Relaxed structures: P63mc GaN(0001)A on P-3m1 SrMg2N2(0001)

4 cells of GaN(0001)A on 3 of SrMg2N2(0001), with [2-1-10] along [1-100]; the film is strained by −2.0% and −2.0% in the plane and +1.0% along its normal. The learned potential PET-MAD placed the film on the substrate, for up to three pairs of terminations. DFT then relaxed up to 6 Å on each side of the interface, with the rest of the substrate held and the rest of the film rigid, and the same atoms of each slab alone.

The interface (36 Ga, 18 Mg, 54 N and 9 Sr atoms), relaxed in r2SCAN+rVV10:
117
Lattice="0 6.24 0 -5.404 -3.12 0 0 0 56" pbc="T T F"
Mg -3.603 -2.079 6.893
Mg -1.802 1.041 6.893
Mg -0.001 4.161 6.893
N -1.802 -1.041 7.477
N -3.603 2.079 7.477
N 0 2.079 7.477
Sr -5.395 -3.114 9.246
Sr -3.594 0.006 9.246
Sr -1.792 3.126 9.246
N -5.402 1.04 11.037
N -1.799 1.04 11.037
N -3.601 4.16 11.037
Mg -1.801 -1.04 11.587
Mg -3.603 2.08 11.587
Mg 0 2.08 11.587
Mg -3.603 -2.08 13.241
Mg -1.801 1.04 13.241
Mg 0 4.16 13.241
N -1.801 -1.04 13.802
N -3.603 2.08 13.802
N 0 2.08 13.802
Sr -3.603 0 15.581
Sr 0 0 15.581
Sr -1.801 3.12 15.581
N -3.603 -2.08 17.36
N -1.801 1.04 17.36
N 0 4.16 17.36
Mg -1.801 -1.04 17.921
Mg -3.603 2.08 17.921
Mg 0 2.08 17.921
Mg -3.598 -2.056 19.58
Mg -1.783 1.026 19.58
Mg -0.023 4.152 19.58
N -5.403 -1.04 20.148
N -3.602 2.081 20.117
N -1.801 -1.039 20.156
Sr -3.629 0.129 21.919
Sr -1.898 3.034 21.923
Sr -5.28 3.083 21.918
N -3.612 -1.871 23.633
N -1.612 0.951 23.633
N -0.171 4.049 23.631
Mg -1.799 -1.037 23.881
Mg -5.4 -1.037 23.991
Mg -3.6 2.091 25.186
Ga -3.56 -1.271 25.764
Ga -1.128 0.613 25.76
Ga -0.708 3.801 25.761
N -5.402 -1.033 26.232
N -2.9 0.442 26.29
N -5.379 2.305 26.289
N -2.522 3.521 26.29
Ga -2.765 0.513 28.212
Ga -5.383 2.155 28.211
Ga -2.651 3.602 28.212
Ga -5.401 -1.031 28.253
N -3.599 -1.082 28.889
N -0.943 0.555 28.889
N -3.6 2.09 28.909
N -0.853 3.676 28.889
Ga -3.6 -1.03 30.834
Ga -0.898 0.53 30.834
Ga -3.6 2.09 30.834
Ga -0.898 3.65 30.834
N -5.402 -1.03 31.507
N -2.7 0.53 31.507
N -5.402 2.09 31.507
N -2.7 3.65 31.507
Ga -5.402 -1.029 33.454
Ga -2.7 0.531 33.454
Ga -5.402 2.091 33.454
Ga -2.7 3.651 33.454
N -3.6 -1.028 34.126
N -0.898 0.531 34.126
N -3.6 2.091 34.126
N -0.898 3.651 34.126
Ga -3.6 -1.03 36.07
Ga -0.898 0.53 36.07
Ga -3.6 2.09 36.07
Ga -0.898 3.65 36.07
N -5.402 -1.03 36.743
N -2.7 0.53 36.743
N -5.402 2.09 36.743
N -2.7 3.65 36.743
Ga -5.402 -1.029 38.689
Ga -2.7 0.531 38.689
Ga -5.402 2.091 38.689
Ga -2.7 3.651 38.689
N -3.6 -1.028 39.362
N -0.898 0.531 39.362
N -3.6 2.091 39.362
N -0.898 3.651 39.362
Ga -3.6 -1.03 41.306
Ga -0.898 0.53 41.306
Ga -3.6 2.09 41.306
Ga -0.898 3.65 41.306
N -5.402 -1.03 41.979
N -2.7 0.53 41.979
N -5.402 2.09 41.979
N -2.7 3.65 41.979
Ga -2.7 0.529 43.932
Ga -5.403 -1.026 43.953
Ga -5.403 2.085 43.953
Ga -2.695 3.65 43.954
N -3.595 -1.024 44.566
N -0.906 0.53 44.561
N -3.595 2.082 44.564
N -0.898 3.649 44.567
Ga -3.614 -1.054 46.568
Ga -0.872 0.527 46.559
Ga -3.614 2.109 46.565
Ga -0.901 3.646 46.624
N 0 2.086 47.068
N -2.702 3.647 47.07
N 0 5.206 47.068
N -2.699 0.527 47.18
Ga -2.651 0.546 49.112

The strained slab of P63mc GaN(0001)A alone (36 Ga and 36 N atoms), relaxed in r2SCAN+rVV10:
72
Lattice="0 6.24 0 -5.404 -3.12 0 0 0 38.4" pbc="T T F"
Ga -3.542 -1.026 7.626
Ga -0.924 0.487 7.625
Ga -0.928 3.704 7.625
N -5.4 -1.024 7.924
N -2.726 0.584 7.917
N -5.345 2.095 7.917
N -2.729 3.604 7.917
Ga -2.717 0.568 9.861
Ga -5.364 2.096 9.861
Ga -2.717 3.624 9.86
Ga -5.4 -1.024 9.982
N -3.59 -1.024 10.556
N -0.902 0.528 10.556
N -3.599 2.096 10.587
N -0.902 3.664 10.556
Ga -3.599 -1.022 12.511
Ga -0.897 0.538 12.511
Ga -3.599 2.098 12.511
Ga -0.897 3.658 12.511
N -5.401 -1.022 13.185
N -2.699 0.537 13.185
N -5.401 2.098 13.185
N -2.699 3.658 13.185
Ga -5.401 -1.021 15.131
Ga -2.699 0.539 15.131
Ga -5.401 2.099 15.131
Ga -2.699 3.659 15.131
N -3.599 -1.021 15.803
N -0.897 0.539 15.803
N -3.599 2.099 15.803
N -0.897 3.659 15.803
Ga -3.599 -1.022 17.747
Ga -0.897 0.538 17.747
Ga -3.599 2.098 17.747
Ga -0.897 3.658 17.747
N -5.401 -1.022 18.421
N -2.699 0.537 18.421
N -5.401 2.098 18.421
N -2.699 3.658 18.421
Ga -5.401 -1.021 20.367
Ga -2.699 0.539 20.367
Ga -5.401 2.099 20.367
Ga -2.699 3.659 20.367
N -3.599 -1.021 21.039
N -0.897 0.539 21.039
N -3.599 2.099 21.039
N -0.897 3.659 21.039
Ga -3.599 -1.022 22.983
Ga -0.897 0.538 22.983
Ga -3.599 2.098 22.983
Ga -0.897 3.658 22.983
N -5.401 -1.022 23.656
N -2.699 0.537 23.656
N -5.401 2.098 23.656
N -2.699 3.658 23.656
Ga -5.402 -1.019 25.631
Ga -2.699 0.536 25.609
Ga -5.402 2.093 25.63
Ga -2.694 3.657 25.631
N -3.595 -1.016 26.243
N -0.905 0.537 26.238
N -3.595 2.09 26.241
N -0.897 3.657 26.244
Ga -3.613 -1.046 28.245
Ga -0.871 0.534 28.236
Ga -3.613 2.116 28.243
Ga -0.9 3.654 28.301
N -5.403 -1.027 28.745
N -5.403 2.094 28.745
N -2.702 3.654 28.747
N -2.698 0.535 28.858
Ga -2.651 0.553 30.789

The interface (36 Ga, 18 Mg, 54 N and 9 Sr atoms), relaxed in r2SCAN+rVV10:
117
Lattice="0 6.24 0 -5.404 -3.12 0 0 0 56" pbc="T T F"
Mg -3.603 -2.079 6.773
Mg -1.802 1.041 6.773
Mg -0.001 4.161 6.773
N -1.802 -1.041 7.357
N -3.603 2.079 7.357
N 0 2.079 7.357
Sr -5.395 -3.114 9.127
Sr -3.594 0.006 9.127
Sr -1.792 3.126 9.127
N -5.402 1.04 10.918
N -1.799 1.04 10.918
N -3.601 4.16 10.918
Mg -1.801 -1.04 11.467
Mg -3.603 2.08 11.467
Mg 0 2.08 11.467
Mg -3.603 -2.08 13.121
Mg -1.801 1.04 13.121
Mg 0 4.16 13.121
N -1.801 -1.04 13.683
N -3.603 2.08 13.683
N 0 2.08 13.683
Sr -3.603 0 15.461
Sr 0 0 15.461
Sr -1.801 3.12 15.461
N -3.603 -2.08 17.24
N -1.801 1.04 17.24
N 0 4.16 17.24
Mg -1.801 -1.04 17.801
Mg -3.603 2.08 17.801
Mg 0 2.08 17.801
Mg -5.399 1.037 19.471
Mg -1.801 1.044 19.471
Mg -3.607 4.157 19.471
N -1.802 -1.04 20.015
N -3.603 2.08 20.019
N 0 2.08 20.019
Sr -3.579 -0.016 21.825
Sr -0.025 -0.015 21.825
Sr -1.8 3.147 21.826
N -5.375 1.021 23.532
N -1.802 1.072 23.532
N -3.632 4.141 23.529
Mg -3.604 2.079 24.131
Mg -0.001 2.078 24.137
Mg -1.804 -1.042 24.313
N -1.81 5.192 26.339
Ga -3.442 -1.052 27.474
Ga -0.998 0.365 27.475
Ga -0.993 3.78 27.475
N -0.009 2.071 27.896
Ga -3.612 2.071 28.016
N -2.717 0.516 28.389
N -2.714 3.624 28.389
N -0.003 5.192 28.389
Ga -0.01 2.07 30.094
Ga -2.707 0.501 30.31
Ga -2.707 3.639 30.31
Ga -0.02 5.19 30.31
N -3.647 -1.05 30.905
N -0.893 0.541 30.905
N -0.893 3.6 30.904
N -3.612 2.07 30.951
Ga -3.612 -1.05 32.868
Ga -0.91 0.51 32.868
Ga -3.612 2.071 32.868
Ga -0.91 3.631 32.868
N -2.712 0.51 33.541
N -0.01 2.07 33.541
N -2.712 3.63 33.541
N -0.01 5.19 33.541
Ga -2.712 0.511 35.487
Ga -0.01 2.071 35.487
Ga -2.712 3.631 35.487
Ga -0.01 5.191 35.487
N -3.613 -1.048 36.16
N -0.911 0.512 36.16
N -3.613 2.072 36.16
N -0.911 3.632 36.16
Ga -3.612 -1.05 38.104
Ga -0.91 0.51 38.104
Ga -3.612 2.071 38.104
Ga -0.91 3.631 38.104
N -2.712 0.51 38.777
N -0.01 2.07 38.777
N -2.712 3.63 38.777
N -0.01 5.19 38.777
Ga -2.712 0.511 40.723
Ga -0.01 2.071 40.723
Ga -2.712 3.631 40.723
Ga -0.01 5.191 40.723
N -3.613 -1.048 41.396
N -0.911 0.512 41.396
N -3.613 2.072 41.396
N -0.911 3.632 41.396
Ga -3.612 -1.05 43.34
Ga -0.91 0.51 43.34
Ga -3.612 2.071 43.34
Ga -0.91 3.631 43.34
N -2.712 0.51 44.013
N -0.01 2.07 44.013
N -2.712 3.63 44.013
N -0.01 5.19 44.013
Ga -2.722 0.53 45.957
Ga -5.389 2.07 45.957
Ga -0.01 2.071 45.956
Ga -2.722 3.611 45.957
N -3.624 -1.049 46.619
N -0.903 0.52 46.621
N -3.612 2.071 46.598
N -0.903 3.621 46.62
Ga -3.388 -1.052 48.553
Ga -1.02 0.313 48.552
Ga -3.609 2.069 48.613
Ga -1.017 3.815 48.555
N -2.726 0.535 49.198
N -5.381 2.067 49.198
N -2.725 3.602 49.199

The strained slab of P63mc GaN(0001)A alone (36 Ga and 36 N atoms), relaxed in r2SCAN+rVV10:
72
Lattice="0 6.24 0 -5.404 -3.12 0 0 0 36" pbc="T T F"
N -4.515 3.627 6.555
Ga -3.706 -1.214 7.69
Ga -0.726 0.507 7.69
Ga -3.706 2.228 7.69
N -2.713 0.508 8.13
Ga -0.912 3.627 8.312
N -0.014 2.073 8.625
N -2.706 3.627 8.625
N -0.014 5.181 8.625
Ga -2.713 0.509 10.293
Ga -0.003 2.055 10.541
Ga -2.729 3.629 10.541
Ga -0.003 5.203 10.541
N -3.594 -1.017 11.134
N -0.95 0.509 11.134
N -3.594 2.035 11.134
N -0.911 3.629 11.18
Ga -3.613 -1.05 13.092
Ga -0.911 0.51 13.092
Ga -3.613 2.071 13.092
Ga -0.911 3.631 13.092
N -2.713 0.51 13.765
N -0.011 2.07 13.765
N -2.713 3.63 13.765
N -0.011 5.19 13.765
Ga -2.713 0.511 15.711
Ga -0.011 2.071 15.711
Ga -2.713 3.631 15.711
Ga -0.011 5.191 15.711
N -3.614 -1.048 16.384
N -0.912 0.512 16.384
N -3.614 2.072 16.384
N -0.912 3.632 16.384
Ga -3.613 -1.05 18.327
Ga -0.911 0.51 18.327
Ga -3.613 2.071 18.327
Ga -0.911 3.631 18.327
N -2.713 0.51 19.001
N -0.011 2.07 19.001
N -2.713 3.63 19.001
N -0.011 5.19 19.001
Ga -2.713 0.511 20.947
Ga -0.011 2.071 20.947
Ga -2.713 3.631 20.947
Ga -0.011 5.191 20.947
N -3.614 -1.048 21.619
N -0.912 0.512 21.619
N -3.614 2.072 21.619
N -0.912 3.632 21.619
Ga -3.613 -1.05 23.563
Ga -0.911 0.51 23.563
Ga -3.613 2.071 23.563
Ga -0.911 3.631 23.563
N -2.713 0.51 24.237
N -0.011 2.07 24.237
N -2.713 3.63 24.237
N -0.011 5.19 24.237
Ga -2.723 0.53 26.18
Ga -5.391 2.07 26.181
Ga -0.011 2.071 26.18
Ga -2.723 3.611 26.181
N -3.625 -1.049 26.843
N -0.904 0.52 26.844
N -3.613 2.071 26.822
N -0.904 3.621 26.843
Ga -3.389 -1.052 28.777
Ga -1.021 0.313 28.776
Ga -3.61 2.069 28.837
Ga -1.018 3.815 28.779
N -2.727 0.535 29.422
N -5.382 2.067 29.422
N -2.726 3.602 29.422
